Relaxed structures from a DFT study of an S vacancy near the interface of h-BN on monolayer MoS2

They can include metastable forms and reference structures, such as a clean host or a free molecule. Learned potentials proposed many of the starting structures, and made any amorphous part.

A reaction's end (B126HMo26N126S51, charge +1), relaxed in r2SCAN+rVV10:
330
Lattice="11.4384 0 0 0 19.8119 0 0 0 16.3476" pbc="T T T"
S 9.265 1.413 1.446
S 0.891 0.63 1.494
S 6.188 2.145 1.489
S 3.103 2.925 1.515
S 0.003 3.707 1.494
S 8.415 4.457 1.494
S 5.314 5.217 1.517
S 2.223 5.985 1.528
S 10.59 6.751 1.534
S 7.521 7.507 1.534
S 4.436 8.273 1.536
S 1.354 9.039 1.541
S 9.715 9.799 1.542
S 6.637 10.559 1.542
S 3.557 11.325 1.544
S 0.478 12.088 1.545
S 8.836 12.849 1.541
S 5.753 13.613 1.541
S 2.676 14.376 1.544
S 11.038 15.142 1.539
S 7.952 15.904 1.528
S 4.868 16.666 1.535
S 1.792 17.419 1.535
S 10.17 18.199 1.498
S 7.054 18.965 1.495
S 3.978 19.696 1.526
Mo 10.557 0.175 3.03
Mo 7.541 0.918 3.027
Mo 1.314 2.416 3.049
Mo 9.696 3.15 3.028
Mo 6.653 3.921 3.047
Mo 4.431 1.658 3.075
Mo 3.547 4.702 3.072
Mo 0.459 5.464 3.084
Mo 8.836 6.221 3.087
Mo 5.759 6.99 3.083
Mo 2.672 7.757 3.09
Mo 11.032 8.524 3.096
Mo 7.957 9.283 3.096
Mo 4.877 10.049 3.096
Mo 1.796 10.815 3.1
Mo 10.155 11.579 3.099
Mo 7.076 12.342 3.096
Mo 3.996 13.106 3.099
Mo 0.915 13.872 3.1
Mo 9.275 14.639 3.091
Mo 6.193 15.402 3.09
Mo 3.113 16.16 3.097
Mo 0.029 16.932 3.092
Mo 8.397 17.715 3.055
Mo 5.312 18.45 3.087
Mo 2.215 19.201 3.087
H 9.263 1.414 4.018
S 0.846 0.67 4.611
S 6.238 2.157 4.604
S 3.086 2.922 4.616
S 11.421 3.651 4.608
S 8.403 4.393 4.608
S 5.327 5.19 4.617
S 2.229 5.967 4.636
S 10.589 6.737 4.646
S 7.516 7.492 4.644
S 4.439 8.26 4.644
S 5.758 13.621 4.65
S 11.03 15.152 4.65
S 7.958 15.936 4.631
S 4.878 16.674 4.647
S 10.13 18.251 4.615
S 7.108 18.994 4.612
S 3.98 19.71 4.64
S 1.357 9.03 4.651
S 9.714 9.795 4.654
S 6.637 10.558 4.651
S 3.559 11.322 4.654
S 0.477 12.088 4.655
S 8.834 12.857 4.651
S 2.676 14.379 4.655
S 1.788 17.43 4.651
B 5.16 0.102 7.921
N 8.973 0.102 7.888
B 2.71 0.575 7.928
N 6.522 0.574 7.906
B 0.259 1.046 7.91
N 4.072 1.047 7.936
N 1.621 1.519 7.932
B 9.246 1.518 7.882
B 6.794 1.99 7.915
N 10.608 1.99 7.886
N 8.156 2.462 7.884
B 10.882 3.405 7.924
B 8.429 3.878 7.912
N 9.791 4.348 7.915
N 7.339 4.82 7.941
B 10.064 5.764 7.941
B 7.611 6.236 7.949
N 8.974 6.707 7.928
B 9.246 8.123 7.937
N 10.609 8.594 7.945
N 8.157 9.066 7.938
N 3.254 16.612 7.935
B 3.527 18.026 7.921
B 1.075 18.498 7.932
N 4.889 18.499 7.916
N 2.437 18.971 7.91
B 10.063 18.969 7.93
B 7.612 19.441 7.916
N 11.424 19.442 7.914
B 4.343 2.462 7.973
B 1.894 2.934 7.977
N 5.705 2.934 7.957
N 3.255 3.405 8.011
N 0.804 3.876 7.972
B 5.977 4.349 7.979
B 3.527 4.82 8.038
B 1.077 5.292 8.005
N 4.888 5.292 8.027
N 2.438 5.763 8.046
N 11.426 6.234 7.976
B 5.16 6.707 8.015
B 2.71 7.178 8.032
N 6.521 7.178 7.973
N 4.071 7.649 8.025
B 0.26 7.65 7.978
N 1.621 8.121 8.002
B 6.794 8.594 7.962
B 4.343 9.065 7.993
B 1.893 9.537 7.984
N 5.705 9.537 7.971
N 3.254 10.008 7.978
B 10.88 10.01 7.966
N 0.804 10.481 7.971
B 8.43 10.482 7.971
B 5.979 10.952 7.978
N 9.791 10.954 7.98
B 3.527 11.424 7.971
N 7.34 11.425 7.99
B 1.075 11.896 7.987
N 4.889 11.896 7.974
N 2.437 12.368 7.971
B 10.063 12.368 8.023
B 7.613 12.839 8.029
N 11.425 12.84 8.018
B 5.162 13.311 7.991
B 2.71 13.782 7.977
N 6.524 13.782 8.025
B 0.258 14.255 8.025
N 4.072 14.254 7.972
N 1.62 14.726 7.989
B 6.796 15.197 8.025
N 10.607 15.198 8.05
B 4.345 15.668 7.964
N 8.157 15.669 8.048
B 1.892 16.14 7.966
N 5.707 16.14 7.981
B 10.879 16.611 8.007
N 0.802 17.084 7.966
B 8.429 17.082 8.001
B 5.978 17.554 7.954
N 9.79 17.555 7.984
N 7.34 18.026 7.955
N 8.974 13.312 8.055
B 9.246 14.726 8.06
N 5.162 0.104 11.228
B 8.974 0.104 11.22
N 2.71 0.575 11.229
B 6.523 0.575 11.223
N 0.259 1.047 11.221
B 4.072 1.047 11.228
B 1.621 1.519 11.225
N 9.247 1.519 11.214
N 6.796 1.99 11.22
B 10.608 1.991 11.218
N 4.345 2.462 11.228
B 8.157 2.462 11.218
N 1.893 2.934 11.228
B 5.706 2.934 11.226
B 3.255 3.406 11.232
N 10.88 3.405 11.223
B 0.804 3.878 11.23
N 8.43 3.877 11.223
N 5.979 4.349 11.232
B 9.791 4.349 11.228
N 3.527 4.821 11.239
B 7.34 4.821 11.233
N 1.076 5.292 11.24
B 4.889 5.293 11.241
B 2.438 5.764 11.245
N 10.063 5.764 11.24
N 7.613 6.236 11.244
B 11.425 6.236 11.245
B 8.974 6.708 11.247
N 10.881 16.614 11.246
B 0.804 17.085 11.245
N 8.43 17.085 11.24
N 5.978 17.557 11.241
B 9.791 17.557 11.237
N 3.527 18.029 11.241
B 7.34 18.028 11.234
N 1.076 18.5 11.235
B 4.889 18.5 11.236
B 2.438 18.972 11.235
N 10.064 18.972 11.225
N 7.613 19.444 11.223
B 11.425 19.444 11.226
N 5.162 6.708 11.25
N 2.71 7.179 11.255
B 6.523 7.179 11.252
N 0.259 7.651 11.257
B 4.072 7.651 11.257
B 1.621 8.123 11.26
N 9.246 8.123 11.258
N 6.796 8.594 11.261
B 10.608 8.594 11.261
N 4.344 9.066 11.265
B 8.157 9.066 11.263
N 1.893 9.538 11.267
B 5.706 9.538 11.265
B 3.255 10.009 11.268
N 10.881 10.009 11.268
B 0.804 10.481 11.269
N 8.43 10.481 11.268
N 5.978 10.953 11.269
B 9.791 10.953 11.269
N 3.527 11.425 11.271
B 7.34 11.425 11.269
N 1.076 11.896 11.271
B 4.889 11.896 11.27
B 2.438 12.368 11.27
N 10.064 12.368 11.269
N 7.612 12.84 11.267
B 11.425 12.839 11.268
N 5.161 13.311 11.267
B 8.974 13.311 11.265
N 2.71 13.783 11.267
B 6.523 13.783 11.264
N 0.259 14.255 11.263
B 4.072 14.255 11.264
B 1.621 14.726 11.262
N 9.246 14.727 11.258
N 6.795 15.198 11.257
B 10.608 15.198 11.256
N 4.344 15.67 11.257
B 8.157 15.67 11.252
N 1.893 16.142 11.254
B 5.706 16.141 11.251
B 3.255 16.613 11.251
B 3.528 4.821 14.442
N 2.439 5.763 14.45
B 5.162 0.103 14.54
N 8.974 0.102 14.514
B 2.711 0.575 14.537
N 6.524 0.575 14.53
B 0.26 1.046 14.52
N 4.073 1.047 14.529
N 1.622 1.519 14.516
B 9.247 1.518 14.518
B 6.795 1.99 14.512
N 10.609 1.989 14.519
B 4.344 2.462 14.485
N 8.157 2.462 14.522
B 1.895 2.934 14.477
N 5.706 2.934 14.488
N 3.256 3.405 14.453
B 10.882 3.405 14.507
N 0.805 3.876 14.48
B 8.43 3.877 14.522
B 5.978 4.35 14.481
N 9.792 4.348 14.53
N 7.34 4.82 14.517
B 1.078 5.292 14.477
N 4.889 5.292 14.454
B 10.065 5.764 14.54
B 7.612 6.236 14.54
N 11.427 6.234 14.522
B 5.161 6.707 14.489
B 2.711 7.178 14.484
N 6.522 7.178 14.536
B 0.261 7.65 14.542
N 4.072 7.649 14.495
N 1.622 8.121 14.525
B 4.345 9.064 14.54
N 7.341 11.425 14.55
B 10.064 12.368 14.517
B 7.614 12.839 14.508
N 11.426 12.84 14.523
B 5.163 13.311 14.546
N 8.975 13.311 14.48
N 6.525 13.782 14.508
B 0.259 14.254 14.507
N 1.621 14.726 14.541
B 9.247 14.725 14.459
B 6.797 15.196 14.49
N 10.608 15.197 14.468
N 8.158 15.668 14.455
B 1.893 16.14 14.548
N 5.707 16.14 14.527
B 10.88 16.611 14.486
N 0.803 17.084 14.53
B 8.43 17.082 14.472
B 5.979 17.555 14.529
N 9.791 17.555 14.479
N 7.341 18.026 14.504
B 1.076 18.498 14.542
B 10.063 18.97 14.504
B 7.613 19.442 14.514
N 11.425 19.442 14.53
N 8.975 6.706 14.571
B 9.247 8.122 14.583
B 6.795 8.594 14.563
N 10.61 8.593 14.583
N 8.158 9.065 14.591
B 1.894 9.536 14.553
N 5.706 9.537 14.564
N 3.255 10.008 14.562
B 10.881 10.009 14.572
N 0.805 10.48 14.57
B 8.431 10.481 14.567
B 5.98 10.952 14.562
N 9.792 10.953 14.56
B 3.528 11.424 14.572
B 1.076 11.896 14.556
N 4.89 11.896 14.569
N 2.438 12.368 14.573
B 2.711 13.783 14.561
N 4.073 14.254 14.562
B 4.346 15.668 14.555
N 3.255 16.612 14.575
B 3.528 18.027 14.571
N 4.89 18.499 14.564
N 2.438 18.972 14.57

A reaction's end (B126HMo26N126S51, charge +1), relaxed in r2SCAN+rVV10:
330
Lattice="11.4384 0 0 0 19.8119 0 0 0 16.3476" pbc="T T T"
S 8.933 1.785 1.417
S 3.636 0.258 1.509
S 0.55 1.009 1.475
S 5.85 2.528 1.464
S 2.759 3.311 1.492
S 11.104 4.084 1.473
S 8.077 4.84 1.469
S 4.964 5.611 1.498
S 1.876 6.368 1.518
S 10.248 7.132 1.527
S 7.176 7.891 1.53
S 4.086 8.655 1.536
S 1.007 9.416 1.543
S 9.368 10.178 1.546
S 6.29 10.938 1.548
S 8.488 13.227 1.546
S 5.409 13.989 1.545
S 2.333 14.754 1.549
S 10.692 15.519 1.54
S 7.608 16.274 1.524
S 4.529 17.04 1.532
S 1.45 17.794 1.53
S 9.826 18.572 1.484
S 6.719 19.333 1.474
S 3.21 11.702 1.55
S 0.131 12.467 1.552
Mo 10.204 0.564 2.997
Mo 7.229 1.294 2.982
Mo 4.083 2.038 3.045
Mo 0.976 2.797 3.03
Mo 9.351 3.508 2.989
Mo 6.309 4.314 3.018
Mo 8.055 18.087 3.044
Mo 3.202 5.083 3.055
Mo 0.114 5.839 3.068
Mo 8.495 6.597 3.072
Mo 5.412 7.371 3.076
Mo 2.325 8.132 3.088
Mo 10.687 8.898 3.096
Mo 7.61 9.659 3.098
Mo 4.529 10.426 3.1
Mo 1.45 11.192 3.105
Mo 9.808 11.957 3.104
Mo 6.729 12.721 3.102
Mo 3.652 13.485 3.105
Mo 0.57 14.253 3.104
Mo 8.929 15.018 3.092
Mo 5.852 15.78 3.089
Mo 2.773 16.54 3.096
Mo 11.124 17.313 3.082
Mo 4.975 18.832 3.07
Mo 1.872 19.58 3.069
S 5.917 2.535 4.55
S 3.638 0.284 4.62
S 0.484 1.057 4.588
S 2.747 3.301 4.595
S 11.065 4.005 4.585
S 8.066 4.745 4.582
S 4.981 5.569 4.599
S 1.879 6.335 4.625
S 10.246 7.103 4.637
S 7.173 7.86 4.638
S 4.091 8.633 4.642
S 10.682 15.542 4.649
S 7.616 16.318 4.627
S 4.544 17.064 4.642
S 1.443 17.819 4.642
S 9.779 18.651 4.599
S 6.789 19.39 4.591
S 1.01 9.4 4.651
S 9.367 10.168 4.655
S 6.29 10.933 4.654
S 3.213 11.698 4.658
S 0.13 12.468 4.66
S 8.487 13.239 4.654
S 5.415 14.003 4.653
S 2.334 14.764 4.657
H 5.855 2.811 6.657
N 5.859 2.814 7.719
B 0.414 0.916 7.939
B 9.415 1.383 7.941
B 6.998 1.825 7.935
N 10.766 1.864 7.933
N 8.317 2.335 7.941
B 11.035 3.279 7.939
N 9.943 4.224 7.944
B 10.221 5.644 7.946
N 0.144 6.111 7.932
B 0.418 7.531 7.944
N 5.865 16.018 7.941
B 6.139 17.428 7.94
N 7.5 17.901 7.945
N 5.048 18.379 7.943
B 10.224 18.838 7.946
N 0.144 19.316 7.937
N 9.133 19.788 7.942
B 2.854 0.441 7.976
N 6.684 0.448 7.97
N 4.226 0.921 7.989
N 1.776 1.392 7.961
B 4.442 2.318 7.968
B 2.034 2.805 7.981
N 3.407 3.28 8.011
N 0.957 3.752 7.953
B 8.592 3.757 7.959
B 6.145 4.287 7.98
B 3.677 4.703 8.01
N 7.497 4.702 8.004
B 1.231 5.169 7.953
N 5.046 5.173 8.036
N 2.597 5.638 7.981
B 7.774 6.13 8.004
B 5.319 6.602 8.026
N 9.132 6.587 7.966
B 2.868 7.06 7.977
N 6.681 7.059 8.013
N 4.23 7.53 7.999
N 1.78 7.999 7.955
B 9.407 8.006 7.963
B 6.955 8.48 7.984
N 10.769 8.473 7.954
B 4.503 8.95 7.98
N 8.317 8.945 7.974
B 2.052 9.418 7.981
N 5.865 9.417 7.973
N 3.414 9.888 7.98
B 11.041 9.89 7.997
N 0.964 10.359 8.012
B 8.591 10.362 7.994
B 6.139 10.834 7.974
N 9.953 10.831 8.023
B 3.686 11.305 7.995
N 7.501 11.303 7.99
B 1.236 11.775 8.048
N 5.048 11.775 7.977
N 2.597 12.246 8.034
B 7.774 12.717 8.005
B 5.321 13.189 7.979
N 9.135 13.187 8.047
B 2.869 13.66 8.028
N 6.684 13.66 7.98
N 4.231 14.132 7.987
B 9.408 14.599 8.036
B 6.956 15.072 7.968
B 4.503 15.544 7.964
N 8.318 15.543 7.988
B 2.051 16.014 8.01
N 3.413 16.49 7.97
B 11.04 16.483 8.011
N 0.961 16.958 7.999
B 8.591 16.953 7.966
N 9.951 17.428 7.97
B 3.683 17.9 7.956
B 1.231 18.368 7.963
N 2.594 18.845 7.962
B 7.78 19.305 7.957
B 5.317 19.781 7.966
B 10.225 12.245 8.057
N 0.147 12.716 8.083
B 0.419 14.13 8.073
N 1.78 14.603 8.053
N 10.768 15.072 8.059
B 6.683 0.45 11.209
N 2.87 0.452 11.223
N 0.419 0.924 11.225
B 4.231 0.922 11.214
B 1.78 1.395 11.226
N 9.406 1.396 11.207
N 6.955 1.868 11.179
B 10.769 1.868 11.221
N 4.504 2.339 11.189
B 8.319 2.34 11.202
N 2.053 2.811 11.219
B 5.866 2.811 11.202
B 3.413 3.284 11.216
N 11.04 3.283 11.221
B 0.963 3.756 11.23
N 8.59 3.755 11.203
N 6.138 4.226 11.192
B 9.952 4.228 11.225
N 3.687 4.698 11.219
B 7.502 4.7 11.215
N 1.236 5.17 11.237
B 5.048 5.172 11.223
B 2.597 5.643 11.241
N 10.223 5.641 11.236
B 0.147 6.115 11.248
N 7.772 6.113 11.231
N 5.321 6.585 11.238
B 9.134 6.586 11.246
B 6.683 7.058 11.247
N 8.589 16.962 11.25
N 6.138 17.434 11.245
B 9.951 17.433 11.249
N 3.687 17.906 11.246
B 7.5 17.903 11.241
N 1.236 18.378 11.244
B 5.048 18.375 11.239
B 2.597 18.847 11.242
N 10.223 18.849 11.233
B 0.147 19.32 11.237
N 7.772 19.321 11.218
N 5.321 19.792 11.213
B 9.135 19.791 11.222
N 2.87 7.056 11.252
N 0.419 7.528 11.258
B 4.231 7.53 11.257
B 1.78 8.001 11.264
N 9.406 8 11.259
N 6.955 8.471 11.261
B 10.768 8.473 11.266
N 4.503 8.943 11.267
B 8.316 8.944 11.267
N 2.052 9.414 11.271
B 5.865 9.416 11.27
B 3.414 9.887 11.274
N 11.04 9.886 11.272
B 0.963 10.359 11.275
N 8.588 10.358 11.273
N 6.137 10.829 11.275
B 9.95 10.83 11.275
N 3.686 11.301 11.277
B 7.499 11.302 11.276
N 1.235 11.773 11.277
B 5.048 11.773 11.277
B 2.597 12.245 11.278
N 10.222 12.245 11.275
B 0.146 12.716 11.276
N 7.771 12.716 11.274
N 5.32 13.188 11.275
B 9.133 13.188 11.274
N 2.869 13.66 11.274
B 6.682 13.659 11.273
N 0.418 14.132 11.272
B 4.231 14.131 11.273
B 1.78 14.603 11.272
N 9.405 14.604 11.268
N 6.954 15.075 11.265
B 10.767 15.074 11.267
N 4.503 15.547 11.265
B 8.316 15.546 11.263
N 2.053 16.019 11.263
B 5.865 16.017 11.261
B 3.414 16.489 11.261
N 11.04 16.491 11.257
B 0.963 16.961 11.257
B 6.953 1.867 14.428
B 4.502 2.338 14.43
N 8.314 2.339 14.433
N 5.863 2.81 14.393
N 3.413 3.281 14.44
B 6.135 4.225 14.411
N 7.497 4.697 14.43
N 5.046 5.168 14.43
B 2.869 0.451 14.506
N 6.681 0.453 14.471
B 0.417 0.923 14.517
N 4.23 0.924 14.47
N 1.779 1.395 14.504
B 9.403 1.395 14.482
N 10.765 1.866 14.503
B 2.052 2.81 14.487
B 11.038 3.281 14.507
N 0.962 3.752 14.512
B 8.586 3.754 14.451
N 9.947 4.224 14.499
B 3.685 4.696 14.457
B 1.234 5.168 14.531
N 2.596 5.638 14.509
B 10.22 5.64 14.535
B 7.769 6.111 14.489
B 5.319 6.583 14.487
N 9.13 6.582 14.536
B 2.868 7.054 14.539
N 6.68 7.054 14.504
N 4.23 7.525 14.529
B 6.953 8.47 14.55
B 11.039 9.887 14.545
N 0.962 10.358 14.535
N 9.95 10.829 14.525
B 1.234 11.773 14.505
N 2.595 12.245 14.52
B 10.223 12.244 14.494
N 0.145 12.716 14.47
B 7.772 12.716 14.542
N 9.133 13.187 14.498
B 2.867 13.659 14.522
B 0.417 14.13 14.471
N 1.778 14.603 14.491
B 9.405 14.601 14.496
N 10.766 15.073 14.471
N 8.316 15.545 14.53
B 2.05 16.017 14.518
B 11.038 16.488 14.498
N 0.961 16.96 14.511
B 8.588 16.96 14.531
N 9.949 17.432 14.515
N 7.498 17.905 14.545
B 1.234 18.375 14.529
N 2.595 18.848 14.536
B 10.221 18.847 14.519
N 0.144 19.319 14.527
B 7.77 19.32 14.508
B 5.319 19.792 14.497
N 9.131 19.792 14.503
N 0.144 6.11 14.564
B 0.417 7.527 14.574
N 1.779 7.998 14.571
B 9.404 7.999 14.561
N 10.766 8.471 14.574
B 4.502 8.942 14.56
N 8.315 8.942 14.562
B 2.051 9.415 14.559
N 5.864 9.413 14.57
N 3.413 9.886 14.565
B 8.588 10.358 14.552
B 6.137 10.829 14.575
B 3.685 11.302 14.556
N 7.499 11.301 14.56
N 5.047 11.773 14.575
B 5.319 13.188 14.57
N 6.682 13.659 14.565
N 4.229 14.131 14.559
B 6.954 15.074 14.561
B 4.502 15.546 14.568
N 5.864 16.018 14.582
N 3.412 16.49 14.555
B 6.136 17.433 14.563
B 3.685 17.904 14.551
N 5.047 18.378 14.55

A reaction's end (B126HMo26N126S51, charge +1), relaxed in r2SCAN+rVV10:
330
Lattice="11.4384 0 0 0 19.8119 0 0 0 16.3476" pbc="T T T"
S 8.984 1.419 1.445
S 0.611 0.639 1.494
S 5.907 2.152 1.488
S 2.822 2.934 1.515
S 11.162 3.715 1.494
S 8.136 4.463 1.493
S 5.031 5.225 1.517
S 1.941 5.993 1.528
S 10.311 6.759 1.534
S 7.241 7.515 1.534
S 4.153 8.281 1.537
S 1.072 9.045 1.541
S 9.435 9.807 1.543
S 6.357 10.568 1.543
S 3.276 11.331 1.545
S 0.196 12.094 1.546
S 8.553 12.857 1.542
S 5.473 13.62 1.541
S 2.396 14.381 1.544
S 10.756 15.149 1.539
S 7.669 15.912 1.528
S 4.588 16.672 1.535
S 1.512 17.427 1.535
S 9.887 18.206 1.498
S 6.772 18.972 1.495
S 3.698 19.704 1.526
Mo 10.276 0.183 3.03
Mo 7.259 0.924 3.026
Mo 1.034 2.424 3.05
Mo 9.416 3.156 3.028
Mo 6.372 3.928 3.046
Mo 4.15 1.666 3.075
Mo 3.265 4.71 3.072
Mo 0.179 5.471 3.084
Mo 8.556 6.228 3.086
Mo 5.477 6.998 3.083
Mo 2.39 7.765 3.091
Mo 10.751 8.531 3.097
Mo 7.676 9.291 3.097
Mo 4.596 10.056 3.097
Mo 1.515 10.822 3.1
Mo 9.873 11.587 3.1
Mo 6.794 12.35 3.097
Mo 3.715 13.113 3.099
Mo 0.634 13.879 3.1
Mo 8.992 14.647 3.091
Mo 5.912 15.409 3.09
Mo 2.833 16.166 3.097
Mo 11.186 16.94 3.091
Mo 8.115 17.723 3.055
Mo 5.032 18.457 3.086
Mo 1.935 19.209 3.086
H 8.984 1.421 4.018
S 0.566 0.679 4.611
S 5.957 2.163 4.603
S 2.805 2.93 4.616
S 11.142 3.658 4.608
S 8.124 4.399 4.607
S 5.045 5.197 4.617
S 1.947 5.974 4.636
S 10.309 6.744 4.646
S 7.236 7.499 4.643
S 4.157 8.267 4.644
S 10.747 15.159 4.65
S 7.676 15.944 4.631
S 4.599 16.681 4.647
S 9.849 18.258 4.615
S 6.826 19.001 4.612
S 3.7 19.718 4.64
S 1.075 9.037 4.652
S 9.434 9.803 4.654
S 6.357 10.566 4.652
S 3.278 11.329 4.654
S 0.195 12.094 4.656
S 8.552 12.866 4.651
S 5.478 13.628 4.65
S 2.397 14.385 4.655
S 1.509 17.438 4.65
B 5.248 0.101 7.91
N 9.061 0.1 7.888
B 2.797 0.572 7.925
N 6.61 0.573 7.899
B 0.346 1.044 7.912
N 4.159 1.045 7.924
N 1.708 1.516 7.921
B 9.333 1.516 7.884
B 6.881 1.988 7.918
N 10.695 1.988 7.887
N 8.243 2.46 7.886
B 10.968 3.404 7.912
N 0.892 3.875 7.941
B 8.515 3.876 7.924
N 9.878 4.347 7.911
B 10.151 5.763 7.935
N 0.075 6.233 7.945
N 9.06 6.705 7.946
B 9.333 8.121 7.945
N 10.696 8.592 7.931
N 5.793 16.138 7.949
B 6.066 17.552 7.928
B 3.613 18.025 7.928
N 7.428 18.025 7.929
N 4.976 18.497 7.9
N 2.524 18.969 7.926
B 10.15 18.968 7.938
N 0.073 19.44 7.93
B 7.699 19.44 7.905
B 4.431 2.46 7.966
B 1.982 2.932 7.954
N 5.793 2.932 7.965
N 3.343 3.403 7.993
B 6.065 4.347 8
B 3.615 4.818 8.027
N 7.426 4.818 7.972
B 1.165 5.29 7.971
N 4.976 5.289 8.044
N 2.526 5.761 8.019
B 7.698 6.234 7.983
B 5.248 6.705 8.04
B 2.798 7.176 8.017
N 6.609 7.176 8.015
B 0.347 7.649 7.953
N 4.159 7.647 8.035
N 1.709 8.119 7.978
B 6.882 8.591 7.989
B 4.431 9.062 8.004
N 8.244 9.064 7.956
B 1.98 9.535 7.974
N 5.792 9.534 7.988
N 3.342 10.006 7.98
B 10.968 10.008 7.955
N 0.891 10.479 7.964
B 8.517 10.479 7.968
B 6.066 10.95 7.975
N 9.879 10.952 7.971
B 3.614 11.422 7.974
N 7.428 11.423 7.976
B 1.163 11.895 7.995
N 4.976 11.894 7.965
N 2.525 12.366 7.984
B 10.151 12.367 8.017
N 0.074 12.838 8.031
B 7.701 12.837 8.002
B 5.249 13.309 7.972
N 9.062 13.31 8.035
B 2.796 13.781 7.995
N 6.611 13.78 7.987
N 4.159 14.252 7.969
N 1.707 14.725 8.027
B 9.334 14.724 8.049
B 6.884 15.195 7.989
B 4.431 15.667 7.958
N 8.245 15.667 8.019
B 1.979 16.139 8.002
N 3.341 16.61 7.954
B 10.967 16.61 8.031
N 0.89 17.082 8.008
B 8.517 17.081 7.984
N 9.878 17.553 7.991
B 1.162 18.496 7.959
B 0.346 14.253 8.05
N 10.695 15.196 8.067
N 5.249 0.102 11.227
B 9.062 0.102 11.22
N 2.798 0.574 11.23
B 6.61 0.574 11.222
N 0.346 1.046 11.222
B 4.159 1.046 11.228
B 1.708 1.518 11.227
N 9.334 1.518 11.214
N 6.883 1.989 11.219
B 10.695 1.989 11.219
N 4.432 2.461 11.227
B 8.244 2.461 11.218
N 1.98 2.933 11.229
B 5.793 2.933 11.225
B 3.342 3.405 11.232
N 10.968 3.404 11.224
B 0.891 3.876 11.231
N 8.517 3.876 11.223
N 6.066 4.348 11.231
B 9.878 4.348 11.229
N 3.614 4.819 11.24
B 7.427 4.82 11.232
N 1.163 5.291 11.241
B 4.976 5.291 11.241
B 2.525 5.763 11.246
N 10.151 5.763 11.24
B 0.074 6.235 11.246
N 7.7 6.235 11.243
B 9.061 6.707 11.247
N 10.968 16.613 11.246
B 0.891 17.084 11.245
N 8.517 17.084 11.24
N 6.066 17.556 11.24
B 9.878 17.555 11.237
N 3.615 18.028 11.241
B 7.427 18.027 11.233
N 1.163 18.5 11.236
B 4.976 18.499 11.236
B 2.525 18.971 11.236
N 10.151 18.971 11.225
B 0.074 19.443 11.227
N 7.7 19.443 11.222
N 5.249 6.706 11.25
N 2.797 7.178 11.256
B 6.61 7.178 11.252
N 0.346 7.65 11.258
B 4.159 7.65 11.258
B 1.708 8.121 11.261
N 9.334 8.121 11.258
N 6.883 8.593 11.261
B 10.695 8.593 11.262
N 4.431 9.065 11.265
B 8.244 9.065 11.263
N 1.98 9.536 11.268
B 5.793 9.537 11.266
B 3.342 10.008 11.269
N 10.968 10.008 11.268
B 0.891 10.48 11.27
N 8.517 10.48 11.268
N 6.065 10.952 11.27
B 9.878 10.952 11.269
N 3.614 11.423 11.271
B 7.427 11.423 11.269
N 1.163 11.895 11.271
B 4.976 11.895 11.27
B 2.525 12.367 11.27
N 10.151 12.367 11.269
B 0.074 12.838 11.268
N 7.699 12.838 11.267
N 5.248 13.31 11.267
B 9.061 13.31 11.265
N 2.797 13.782 11.267
B 6.61 13.782 11.264
N 0.346 14.254 11.263
B 4.159 14.253 11.264
B 1.708 14.725 11.261
N 9.333 14.725 11.258
N 6.882 15.197 11.256
B 10.695 15.197 11.256
N 4.431 15.669 11.256
B 8.244 15.669 11.251
N 1.981 16.141 11.254
B 5.793 16.14 11.251
B 3.342 16.612 11.251
N 4.976 5.288 14.436
N 9.061 0.098 14.513
B 2.797 0.571 14.541
N 6.61 0.572 14.537
B 0.346 1.042 14.525
N 4.159 1.044 14.539
N 1.708 1.514 14.533
B 9.333 1.514 14.516
B 6.882 1.987 14.503
N 10.695 1.986 14.53
B 4.431 2.459 14.491
N 8.244 2.458 14.508
B 1.981 2.93 14.506
N 5.793 2.93 14.476
N 3.343 3.402 14.474
B 10.968 3.402 14.527
N 0.892 3.873 14.519
B 8.515 3.874 14.503
B 6.065 4.346 14.455
N 9.878 4.345 14.532
B 3.615 4.817 14.454
N 7.426 4.817 14.48
B 1.165 5.288 14.514
N 2.526 5.759 14.479
B 10.15 5.76 14.546
B 7.698 6.232 14.504
B 5.248 6.703 14.464
B 2.798 7.175 14.501
N 6.609 7.175 14.494
N 4.159 7.646 14.487
B 6.882 8.59 14.537
B 4.431 9.061 14.53
N 5.793 9.533 14.548
B 1.163 11.893 14.549
B 10.151 12.365 14.523
N 0.074 12.836 14.511
B 7.701 12.836 14.535
N 9.062 13.307 14.499
B 2.797 13.779 14.542
N 6.611 13.779 14.544
B 0.346 14.251 14.481
N 1.707 14.723 14.504
B 9.334 14.722 14.469
B 6.884 15.193 14.525
N 10.695 15.194 14.45
N 8.245 15.665 14.483
B 1.979 16.137 14.511
B 10.967 16.608 14.461
N 0.89 17.08 14.488
B 8.517 17.079 14.487
N 9.878 17.551 14.469
N 7.428 18.023 14.529
B 1.162 18.494 14.515
B 10.15 18.966 14.494
N 0.073 19.438 14.513
B 7.699 19.439 14.524
B 5.248 0.099 14.55
N 0.074 6.231 14.554
N 9.06 6.703 14.553
B 0.347 7.646 14.568
N 1.709 8.117 14.552
B 9.333 8.118 14.576
N 10.695 8.589 14.598
N 8.243 9.061 14.576
B 1.981 9.533 14.564
N 3.342 10.004 14.561
B 10.968 10.006 14.583
N 0.891 10.477 14.578
B 8.517 10.477 14.571
B 6.066 10.948 14.566
N 9.879 10.95 14.57
B 3.614 11.42 14.569
N 7.428 11.421 14.565
N 4.976 11.892 14.577
N 2.525 12.365 14.559
B 5.249 13.307 14.564
N 4.159 14.251 14.563
B 4.431 15.665 14.558
N 5.794 16.137 14.556
N 3.341 16.609 14.554
B 6.066 17.551 14.553
B 3.614 18.023 14.561
N 4.976 18.496 14.576
N 2.524 18.968 14.553
